Relaxed structures: Zr2ZnGa3

In Zr2ZnGa3, one Zr atom in 8 was replaced by Ti, Y or Hf. All runs used one cell of 24 atoms, in which the atoms and the lattice relaxed.

Zr2ZnGa3 (R-3m), relaxed in PBEsol:
{"group": "R-3m", "cell": {"a": 5.222, "c": 12.551}, "sites": [["Ga", "9d", 0, 0.5, 0.5], ["Zn", "3a", 0, 0, 0], ["Zr", "6c", 0, 0, 0.3751]]}

Zr2ZnGa3 (R-3m), relaxed in r2SCAN+SOC:
{"group": "R-3m", "cell": {"a": 5.258, "c": 12.641}, "sites": [["Ga", "9d", 0, 0.5, 0.5], ["Zn", "3a", 0, 0, 0], ["Zr", "6c", 0, 0, 0.3752]]}

Zr2ZnGa3 (R-3m), relaxed in HSE06:
{"group": "R-3m", "cell": {"a": 5.275, "c": 12.669}, "sites": [["Ga", "9d", 0, 0.5, 0.5], ["Zn", "3a", 0, 0, 0], ["Zr", "6c", 0, 0, 0.3754]]}

Ti substituting for Zr in Zr2ZnGa3 (R-3m), 1 in 8, relaxed in r2SCAN:
{"group": "R3m", "cell": {"a": 10.479, "c": 12.58}, "sites": [["Ga", "9b", 0.0834, 0.1667, 0.1667], ["Ga", "9b", 0.1661, 0.083, 0.8321], ["Ga", "18c", 0.0001, 0.2492, 0.5005], ["Ti", "3a", 0, 0, 0.625], ["Zn", "3a", 0, 0, 0.9997], ["Zn", "9b", 0.1672, 0.3344, 0.3333], ["Zr", "3a", 0, 0, 0.3783], ["Zr", "9b", 0.0001, 0.5, 0.6248], ["Zr", "9b", 0.003, 0.5015, 0.3744]]}

Ti substituting for Zr in Zr2ZnGa3 (R-3m), 1 in 8, relaxed in PBEsol:
{"group": "R3m", "cell": {"a": 10.409, "c": 12.494}, "sites": [["Ga", "9b", 0.0834, 0.1667, 0.1667], ["Ga", "9b", 0.1661, 0.0831, 0.8321], ["Ga", "18c", 0.0001, 0.2492, 0.5005], ["Ti", "3a", 0, 0, 0.6251], ["Zn", "3a", 0, 0, 0.9997], ["Zn", "9b", 0.1671, 0.3343, 0.3333], ["Zr", "3a", 0, 0, 0.378], ["Zr", "9b", 0.0001, 0.5, 0.6249], ["Zr", "9b", 0.0028, 0.5014, 0.3743]]}

Ti substituting for Zr in Zr2ZnGa3 (R-3m), 1 in 8, relaxed in r2SCAN+SOC:
{"group": "R3m", "cell": {"a": 10.477, "c": 12.581}, "sites": [["Ga", "9b", 0.0834, 0.1667, 0.1668], ["Ga", "9b", 0.1661, 0.083, 0.8322], ["Ga", "18c", 0.0001, 0.2492, 0.5005], ["Ti", "3a", 0, 0, 0.6249], ["Zn", "3a", 0, 0, 0.9997], ["Zn", "9b", 0.1672, 0.3344, 0.3333], ["Zr", "3a", 0, 0, 0.3783], ["Zr", "9b", 0.0001, 0.5, 0.6248], ["Zr", "9b", 0.003, 0.5015, 0.3744]]}

Ti substituting for Zr in Zr2ZnGa3 (R-3m), 1 in 8, relaxed in HSE06:
{"group": "R3m", "cell": {"a": 10.512, "c": 12.607}, "sites": [["Ga", "9b", 0.0833, 0.1667, 0.1668], ["Ga", "9b", 0.1661, 0.083, 0.8322], ["Ga", "18c", 0.0001, 0.2494, 0.5004], ["Ti", "3a", 0, 0, 0.6243], ["Zn", "3a", 0, 0, 0.9997], ["Zn", "9b", 0.1672, 0.3344, 0.3333], ["Zr", "3a", 0, 0, 0.3792], ["Zr", "9b", 0.0001, 0.5, 0.6246], ["Zr", "9b", 0.003, 0.5015, 0.3746]]}

Y substituting for Zr in Zr2ZnGa3 (R-3m), 1 in 8, relaxed in r2SCAN:
{"group": "R3m", "cell": {"a": 10.575, "c": 12.711}, "sites": [["Ga", "9b", 0.0831, 0.1663, 0.1666], ["Ga", "9b", 0.1675, 0.0838, 0.8359], ["Ga", "18c", 0.0808, 0.4138, 0.1656], ["Y", "3a", 0, 0, 0.6246], ["Zn", "3a", 0, 0, 0.0007], ["Zn", "9b", 0.0022, 0.5011, 0.9999], ["Zr", "3a", 0, 0, 0.3712], ["Zr", "9b", 0.1667, 0.3334, 0.9584], ["Zr", "9b", 0.1688, 0.3376, 0.7092]]}

Y substituting for Zr in Zr2ZnGa3 (R-3m), 1 in 8, relaxed in PBEsol:
{"group": "R3m", "cell": {"a": 10.5, "c": 12.617}, "sites": [["Ga", "9b", 0.0831, 0.1663, 0.1667], ["Ga", "9b", 0.1675, 0.0837, 0.8358], ["Ga", "18c", 0.0808, 0.4138, 0.1655], ["Y", "3a", 0, 0, 0.6245], ["Zn", "3a", 0, 0, 0.0007], ["Zn", "9b", 0.0021, 0.5011, 0.9999], ["Zr", "3a", 0, 0, 0.3715], ["Zr", "9b", 0.1667, 0.3334, 0.9584], ["Zr", "9b", 0.1687, 0.3373, 0.7092]]}

Y substituting for Zr in Zr2ZnGa3 (R-3m), 1 in 8, relaxed in r2SCAN+SOC:
{"group": "R3m", "cell": {"a": 10.574, "c": 12.709}, "sites": [["Ga", "9b", 0.0831, 0.1663, 0.1667], ["Ga", "9b", 0.1675, 0.0838, 0.8359], ["Ga", "18c", 0.0808, 0.4138, 0.1656], ["Y", "3a", 0, 0, 0.6246], ["Zn", "3a", 0, 0, 0.0007], ["Zn", "9b", 0.0022, 0.5011, 0.9999], ["Zr", "3a", 0, 0, 0.3712], ["Zr", "9b", 0.1667, 0.3334, 0.9584], ["Zr", "9b", 0.1688, 0.3376, 0.7093]]}

Y substituting for Zr in Zr2ZnGa3 (R-3m), 1 in 8, relaxed in HSE06:
{"group": "R3m", "cell": {"a": 10.607, "c": 12.747}, "sites": [["Ga", "9b", 0.0831, 0.1663, 0.1667], ["Ga", "9b", 0.1676, 0.0838, 0.8361], ["Ga", "18c", 0.0807, 0.4137, 0.1655], ["Y", "3a", 0, 0, 0.6246], ["Zn", "3a", 0, 0, 0.0007], ["Zn", "9b", 0.0021, 0.5011, 0.9999], ["Zr", "3a", 0, 0, 0.3709], ["Zr", "9b", 0.1667, 0.3334, 0.9582], ["Zr", "9b", 0.1689, 0.3378, 0.7094]]}

Hf substituting for Zr in Zr2ZnGa3 (R-3m), 1 in 8, relaxed in r2SCAN:
{"group": "R3m", "cell": {"a": 10.507, "c": 12.626}, "sites": [["Ga", "9b", 0.0834, 0.1667, 0.1667], ["Ga", "9b", 0.1666, 0.0833, 0.8331], ["Ga", "18c", 0, 0.2497, 0.5001], ["Hf", "3a", 0, 0, 0.625], ["Zn", "3a", 0, 0, 0], ["Zn", "9b", 0.1669, 0.3337, "1/3"], ["Zr", "3a", 0, 0, 0.3756], ["Zr", "9b", 0.0001, 0.5, 0.6248], ["Zr", "9b", 0.0006, 0.5003, 0.375]]}

Hf substituting for Zr in Zr2ZnGa3 (R-3m), 1 in 8, relaxed in PBEsol:
{"group": "R3m", "cell": {"a": 10.437, "c": 12.54}, "sites": [["Ga", "9b", 0.0833, 0.1667, 0.1667], ["Ga", "9b", 0.1666, 0.0833, 0.8333], ["Ga", "18c", 0.0835, 0.4168, 0.1667], ["Hf", "3a", 0, 0, 0.6251], ["Zn", "3a", 0, 0, 0], ["Zn", "9b", 0.1668, 0.3336, 0.3333], ["Zr", "3a", 0, 0, 0.3755], ["Zr", "9b", 0.0001, 0.5, 0.6249], ["Zr", "9b", 0.0006, 0.5003, 0.3749]]}

Hf substituting for Zr in Zr2ZnGa3 (R-3m), 1 in 8, relaxed in r2SCAN+SOC:
{"group": "R3m", "cell": {"a": 10.505, "c": 12.626}, "sites": [["Ga", "9b", 0.0834, 0.1667, 0.1667], ["Ga", "9b", 0.1666, 0.0833, 0.8331], ["Ga", "18c", 0, 0.2497, 0.5001], ["Hf", "3a", 0, 0, 0.625], ["Zn", "3a", 0, 0, 0], ["Zn", "9b", 0.1669, 0.3337, 0.3333], ["Zr", "3a", 0, 0, 0.3756], ["Zr", "9b", 0.0001, 0.5, 0.6248], ["Zr", "9b", 0.0007, 0.5003, 0.375]]}

Hf substituting for Zr in Zr2ZnGa3 (R-3m), 1 in 8, relaxed in HSE06:
{"group": "R3m", "cell": {"a": 10.543, "c": 12.66}, "sites": [["Ga", "9b", 0.0833, 0.1667, 0.1667], ["Ga", "9b", 0.1667, 0.0833, 0.8334], ["Ga", "18c", 0.0834, 0.4167, 0.1667], ["Hf", "3a", 0, 0, 0.6248], ["Zn", "3a", 0, 0, 0], ["Zn", "9b", 0.1667, 0.3335, 0.3333], ["Zr", "3a", 0, 0, 0.3756], ["Zr", "9b", 0, 0.5, 0.6245], ["Zr", "9b", 0.0004, 0.5002, 0.3753]]}
